Relaxed surfaces of RuZnSrLaO6 (F-43m)

Miller indices refer to the conventional cell with roughly a = 7.9 Å. A slab's termination, or an adsorbate's site, needn't be the most stable one. Unless it was free, the lattice is the bulk crystal's, which may come from another functional.

A (110) slab (4 La, 24 O, 4 Ru, 4 Sr and 4 Zn atoms), relaxed in r2SCAN with the first 16 atoms held:
40
Lattice="5.5776 0 0 0 7.8879 0 0 0 26.8561" pbc="T T F"
Zn 2.789 0 12.034
La 0 1.972 12.034
O 2.789 2.015 12.034
Ru 2.789 3.944 12.034
Sr 0 5.916 12.034
O 2.789 5.873 12.034
O 1.425 3.944 13.398
O 4.153 3.944 13.398
O 1.364 0 13.459
O 4.214 0 13.459
Ru 0 0 14.822
O 0 1.929 14.822
Sr 2.789 1.972 14.822
Zn 0 3.944 14.822
La 2.789 5.916 14.822
O 0 5.959 14.822
O 1.98 4.135 8.219
O 3.871 7.866 8.23
Zn 0.278 3.95 9.145
O 5.568 1.933 9.224
Sr 2.786 2.051 9.236
O 5.459 5.959 9.228
Ru 5.404 0.008 9.267
La 2.818 5.83 9.283
O 1.595 7.843 10.226
O 4.046 3.936 10.532
O 4.541 0.072 10.907
O 1.237 3.871 10.891
O 3.825 4.016 15.949
O 1.552 7.815 15.965
O 4.32 7.88 16.325
O 1.193 3.898 16.63
La 5.548 1.886 17.574
O 2.907 2.015 17.628
Ru 2.962 3.952 17.589
O 2.798 5.877 17.632
Sr 0.003 5.995 17.62
Zn 2.51 0.007 17.712
O 0.809 0.191 18.638
O 4.495 3.922 18.627

A (110) slab (4 La, 24 O, 4 Ru, 4 Sr and 4 Zn atoms, net moment 1.8 μB), relaxed in r2SCAN with the first 20 atoms held:
40
Lattice="5.5776 0 0 0 7.8879 0 0 0 25.4312" pbc="T T F"
Ru 0 0 10.609
O 0 1.929 10.609
Sr 2.789 1.972 10.609
Zn 0 3.944 10.609
La 2.789 5.916 10.609
O 0 5.959 10.609
O 1.364 0 11.973
O 4.214 0 11.973
O 1.425 3.944 12.034
O 4.153 3.944 12.034
Zn 2.789 0 13.398
La 0 1.972 13.398
O 2.789 2.015 13.398
Ru 2.789 3.944 13.398
Sr 0 5.916 13.398
O 2.789 5.873 13.398
O 1.364 0 14.822
O 4.214 0 14.822
O 1.425 3.944 14.761
O 4.153 3.944 14.761
O 2.789 1.864 7.347
Ru 2.789 3.87 7.917
Zn 2.789 7.878 7.87
La 0 1.894 8.048
Sr 0 5.937 8.123
O 2.789 5.903 8.177
O 1.115 3.818 8.723
O 4.463 3.818 8.723
O 1.306 0.122 9.083
O 4.271 0.122 9.083
O 0 1.868 15.968
O 0 6.068 16.038
Ru 0 0.013 16.338
La 2.789 5.802 16.338
Sr 2.789 2.092 16.367
Zn 0 3.941 16.467
O 1.397 0.014 17.398
O 4.181 0.014 17.398
O 1.624 4.133 17.388
O 3.954 4.133 17.388

A (110) slab (4 La, 24 O, 4 Ru, 4 Sr and 4 Zn atoms, net moment 2.7 μB), relaxed in r2SCAN with the first 20 atoms held:
40
Lattice="5.5776 0 0 0 7.8879 0 0 0 25.4312" pbc="T T F"
Ru 0 0 10.609
O 0 1.929 10.609
Sr 2.789 1.972 10.609
Zn 0 3.944 10.609
La 2.789 5.916 10.609
O 0 5.959 10.609
O 1.364 0 11.973
O 4.214 0 11.973
O 1.425 3.944 12.034
O 4.153 3.944 12.034
Zn 2.789 0 13.398
La 0 1.972 13.398
O 2.789 2.015 13.398
Ru 2.789 3.944 13.398
Sr 0 5.916 13.398
O 2.789 5.873 13.398
O 1.364 0 14.822
O 4.214 0 14.822
O 1.425 3.944 14.761
O 4.153 3.944 14.761
O 2.789 1.882 7.329
Zn 2.789 0.006 7.864
Ru 2.789 3.877 7.919
La 0 1.893 8.05
Sr 0 5.964 8.139
O 2.789 5.91 8.183
O 1.117 3.83 8.716
O 4.461 3.83 8.716
O 1.31 0.144 9.076
O 4.267 0.144 9.076
O 0 1.925 15.99
O 0 5.993 16.054
La 2.789 5.967 16.193
Ru 0 0.011 16.337
Sr 2.789 1.982 16.274
Zn 0 3.95 16.399
O 1.732 4.111 17.311
O 3.845 4.111 17.311
O 1.425 7.871 17.377
O 4.153 7.871 17.377

A (111) slab (6 La, 36 O, 6 Ru, 6 Sr and 6 Zn atoms, net moment 0.1 μB), relaxed in r2SCAN with the first 22 atoms held:
60
Lattice="5.5776 0 0 0 9.6606 0 0 0 29.3022" pbc="T T F"
Zn 0 0 12.374
Zn 2.789 4.83 12.374
O 0 1.645 13.537
La 2.789 1.61 13.513
O 1.364 4.008 13.537
O 4.214 4.008 13.537
La 0 6.44 13.513
O 2.789 6.476 13.537
O 1.425 8.838 13.537
O 4.153 8.838 13.537
Ru 0 3.22 14.651
Ru 2.789 8.051 14.651
Sr 0 0 15.79
O 1.364 2.433 15.765
O 4.214 2.433 15.765
O 0 4.795 15.765
Sr 2.789 4.83 15.79
O 1.425 7.263 15.765
O 4.153 7.263 15.765
O 2.789 9.625 15.765
Zn 2.789 1.61 16.928
Zn 0 6.44 16.928
Zn 0 3.066 8.35
O 1.384 1.861 8.571
O 4.194 1.861 8.571
O 1.364 7.158 8.928
O 4.214 7.158 8.928
O 0 4.739 9.067
La 0 9.541 9.121
La 2.789 5.247 9.241
O 2.789 9.453 9.318
Ru 2.789 1.528 9.924
Ru 0 6.494 10.019
O 2.789 3.417 10.697
O 0 8.159 11.059
O 1.434 1.078 11.264
O 4.143 1.078 11.264
O 1.367 5.79 11.264
O 4.211 5.79 11.264
Sr 0 3.266 11.428
Sr 2.789 8.087 11.363
O 2.789 3.484 17.831
O 0 8.308 17.818
La 2.789 8.005 17.971
La 0 3.082 18.177
O 1.366 0.971 18.272
O 4.212 0.971 18.272
O 1.467 5.903 18.274
O 4.11 5.903 18.274
Ru 2.789 4.765 19.272
Ru 0 9.614 19.295
O 1.371 3.779 20.027
O 4.206 3.779 20.027
O 1.391 8.513 20.121
O 4.187 8.513 20.121
Sr 2.789 1.685 20.277
Sr 0 6.116 20.274
O 0 1.24 20.593
O 2.789 5.922 20.915
Zn 2.789 7.739 21.066

A (311) slab (10 La, 60 O, 10 Ru, 10 Sr and 10 Zn atoms), relaxed in r2SCAN with the first 32 atoms held:
100
Lattice="9.6606 0 0 -3.2202 10.6802 0 0 0 27.5184" pbc="T T F"
Zn 6.44 4.855 11.969
Zn 4.83 10.195 11.969
O 4.043 1.219 12.525
O 2.433 6.559 12.525
O 8.873 1.251 12.577
Sr 3.22 3.884 12.564
O 8.086 3.862 12.577
O 7.263 6.591 12.577
Sr 1.61 9.224 12.564
O 6.476 9.203 12.577
Ru 0 2.913 13.158
Ru -1.61 8.253 13.158
O 1.575 1.963 13.74
O 0.787 4.575 13.74
O -0.035 7.303 13.74
O -0.823 9.915 13.74
La 6.44 1.942 13.753
O 5.618 4.607 13.792
La 4.83 7.282 13.753
O 4.008 9.947 13.792
Zn 3.22 0.971 14.347
Zn 1.61 6.311 14.347
Sr 0 0 14.942
O -0.787 2.675 14.903
Sr -1.61 5.34 14.942
O -2.398 8.015 14.903
O 4.043 2.707 14.955
O 3.255 5.319 14.955
O 2.433 8.047 14.955
O 1.645 10.659 14.955
Ru 4.83 4.369 15.536
Ru 3.22 9.709 15.536
O -1.309 4.732 6.995
O -2.92 10.073 6.995
O 7.965 0.854 8.263
O 6.356 6.193 8.261
Ru 0.014 0.07 8.482
Ru -1.596 5.411 8.481
O 5.584 2.119 9.064
O 3.975 7.458 9.064
O 0.626 1.672 9.17
La 4.874 4.516 9.203
O -0.984 7.013 9.168
La 3.263 9.856 9.204
O -0.017 4.627 9.44
O -1.628 9.967 9.44
Zn 1.541 3.477 9.635
Zn -0.07 8.817 9.634
O 7.152 4.624 9.932
O 5.542 9.962 9.932
O 2.733 5.066 10.134
O 1.122 10.406 10.134
O 3.119 2.339 10.195
Sr 8.108 2.439 10.202
O 1.509 7.679 10.195
Sr 6.499 7.778 10.201
Ru 4.823 1.575 10.672
Ru 3.213 6.915 10.672
O 6.516 0.764 11.319
O 4.906 6.104 11.32
La 1.785 0.601 11.366
O 5.365 3.293 11.412
La 0.175 5.941 11.367
O 3.754 8.633 11.412
O 0.903 3.116 11.495
O -0.708 8.456 11.495
La 1.512 3.241 15.903
La -0.099 8.581 15.903
O 7.124 0.844 16.001
O 5.514 6.184 16.001
O 6.501 3.61 16.188
O 4.891 8.95 16.188
O 2.528 1.017 16.369
O 0.918 6.357 16.369
Zn 8.04 2.494 16.774
Zn 6.43 7.835 16.774
O 0.013 1.217 17.138
O -1.597 6.557 17.138
Sr 4.898 1.541 17.203
Sr 3.288 6.881 17.203
O -0.329 4.086 17.311
O -1.939 9.426 17.311
O 4.24 4.151 17.581
O 2.63 9.491 17.581
Ru 1.623 0.566 18.064
Ru 0.013 5.906 18.064
La 6.457 5.142 18.217
La 4.847 10.482 18.217
O 7.289 1.971 18.641
O 5.679 7.311 18.641
O 1.822 2.409 18.731
Zn 2.765 3.981 18.7
O 0.212 7.749 18.731
Zn 1.155 9.321 18.7
O 3.326 0.146 18.905
O 1.716 5.486 18.906
O 0.385 0.027 19.542
Sr -0.346 2.979 19.534
O -1.225 5.368 19.542
Sr -1.956 8.319 19.534

A (211) slab (8 La, 48 O, 8 Ru, 8 Sr and 8 Zn atoms), relaxed in r2SCAN with the first 24 atoms held:
80
Lattice="5.5776 0 0 0 13.6622 0 0 0 28.556" pbc="T T F"
O 1.425 5.668 12.686
O 4.153 5.668 12.686
O 1.364 12.549 12.65
O 4.214 12.549 12.65
O 0 1.114 13.438
Sr 2.789 1.139 13.473
Ru 2.789 4.554 13.473
O 0 7.994 13.508
La 2.789 7.97 13.473
Zn 2.789 11.385 13.473
O 1.425 3.44 14.26
O 4.153 3.44 14.26
O 1.364 10.222 14.296
O 4.214 10.222 14.296
O 2.789 5.668 15.048
Zn 0 2.277 15.083
Sr 0 5.693 15.083
Ru 0 9.108 15.083
La 0 12.524 15.083
O 2.789 12.549 15.118
O 1.425 1.114 15.906
O 4.153 1.114 15.906
O 1.364 7.994 15.871
O 4.214 7.994 15.871
O 5.396 5.731 7.479
O 1.23 12.476 8.11
Sr 0.124 0.893 8.575
O 1.466 3.277 8.628
Ru 0.147 4.457 8.648
Zn 0.029 11.241 8.72
O 3.275 0.753 8.789
O 2.548 7.679 8.804
La 0.195 7.894 8.816
O 4.144 10.049 9.009
O 4.397 3.704 9.737
O 1.272 9.936 9.651
La 2.684 12.61 9.929
Zn 2.932 2.19 10.046
O 0.362 5.695 10.085
Ru 2.893 9.036 10.155
O 5.245 12.547 10.275
Sr 2.892 5.702 10.429
O 4.473 7.961 10.766
O 1.282 1.12 10.884
O 4.239 1.335 11.325
O 1.778 7.903 11.321
O 3.06 10.139 11.739
O 2.57 3.462 11.823
Ru 5.519 13.654 11.836
Zn 0.072 6.822 11.884
Sr 0.015 10.302 11.917
La 0.044 3.263 12.018
Sr 2.76 10.321 16.618
La 2.726 3.372 16.731
Zn 2.816 6.804 16.676
O 5.449 10.2 16.707
Ru 2.742 13.639 16.7
O 0.286 3.444 16.822
O 1.28 12.48 17.201
O 4.082 5.426 17.463
O 1.243 5.906 17.505
O 4.01 12.509 17.642
La 0.035 7.911 18.072
Sr 5.541 1.112 18.249
O 2.645 1.171 18.257
Ru 0.036 4.606 18.416
O 3.144 8.049 18.434
Zn 0.046 11.489 18.553
O 1.351 9.8 18.916
O 4.408 3.334 19.137
O 1.688 3.79 19.124
O 5.432 6.019 19.704
Sr 2.905 5.814 19.786
O 4.067 10.496 19.821
O 0.483 12.888 19.809
Zn 2.803 2.456 19.947
Ru 2.827 9.212 19.928
La 2.707 12.924 20.034
O 3.046 1.064 21.073
O 2.61 8.041 21.181
